Relaxed structures: Al0.5Ga0.5As/Al0.1875Ga0.8125As on GaAs(001)

Each layer is strained to the substrate's lattice, and an alloy is one quasirandom cell.

A superlattice of the two layers (Al16As48Ga32), relaxed in r2SCAN:
96
Lattice="7.9917 0 0 0 7.9917 0 0 0 33.9593" pbc="T T T"
Ga 0 3.997 0.707
Ga 3.996 3.997 0.711
Al 0.001 7.99 0.711
Ga 3.996 7.991 0.711
As 1.997 0 2.128
As 5.995 0.003 2.127
As 1.997 3.995 2.128
As 5.994 3.993 2.127
Al 1.999 1.998 3.542
Al 5.992 1.998 3.547
Al 1.998 5.993 3.538
Ga 5.992 5.992 3.54
As 0.001 1.997 4.958
As 3.995 1.996 4.959
As 0.002 5.995 4.957
As 3.994 5.997 4.958
Al 3.997 -0.001 6.379
Al 0 3.997 6.369
Ga 3.998 3.998 6.374
Al -0.001 7.99 6.375
As 1.997 0.002 7.788
As 5.995 0 7.788
As 1.996 3.994 7.787
As 5.996 3.996 7.787
Al 1.998 1.999 9.205
Ga 5.992 1.999 9.207
Ga 1.999 5.992 9.203
Ga 5.993 5.992 9.204
As 0.001 1.997 10.619
As 3.994 1.998 10.619
As 0 5.996 10.619
As 3.996 5.994 10.619
Ga 3.998 -0.001 12.035
Al 7.991 0 12.035
Ga 3.998 3.997 12.033
Ga 7.991 3.998 12.031
As 1.996 0.001 13.451
As 5.996 0.002 13.452
As 1.999 3.995 13.45
As 5.993 3.994 13.452
Al 1.999 1.999 14.865
Al 5.992 1.998 14.87
Al 1.998 5.993 14.86
Ga 5.992 5.992 14.865
As 0.001 1.995 16.279
As 3.995 1.999 16.279
As 0.003 5.997 16.279
As 3.993 5.993 16.279
Ga 3.997 0 17.699
Al 7.99 0 17.696
Ga 3.997 3.996 17.696
Ga 7.991 3.997 17.694
As 5.995 0 19.11
As 1.999 3.997 19.109
As 5.993 3.996 19.11
As 1.997 7.99 19.108
Ga 2 1.998 20.523
Ga 5.992 1.998 20.524
Ga 2 5.994 20.524
Ga 5.992 5.994 20.524
As 0 1.998 21.94
As 3.996 1.999 21.941
As 0 5.994 21.94
As 3.996 5.993 21.941
Al 0 0 23.349
Al 0 3.996 23.348
Ga 3.996 0 23.357
Ga 3.996 3.996 23.357
As 1.995 0 24.767
As 5.997 0 24.766
As 1.996 3.996 24.766
As 5.996 3.996 24.766
Ga 2.001 1.999 26.183
Ga 5.991 1.999 26.183
Ga 2.001 5.992 26.183
Ga 5.991 5.992 26.183
As 0 1.996 27.597
As 3.996 1.997 27.599
As 0 5.996 27.597
As 3.996 5.994 27.599
Al 0 0 29.012
Ga 3.996 0 29.015
Ga 0 3.996 29.009
Ga 3.996 3.996 29.011
As 1.996 0 30.427
As 5.996 0 30.426
As 1.999 3.996 30.425
As 5.993 3.996 30.424
Ga 1.999 1.999 31.842
Ga 5.993 1.999 31.841
Ga 1.999 5.992 31.841
Ga 5.993 5.992 31.84
As 3.997 2 33.257
As 7.99 1.996 33.257
As 0 5.996 33.255
As 3.996 5.993 33.255
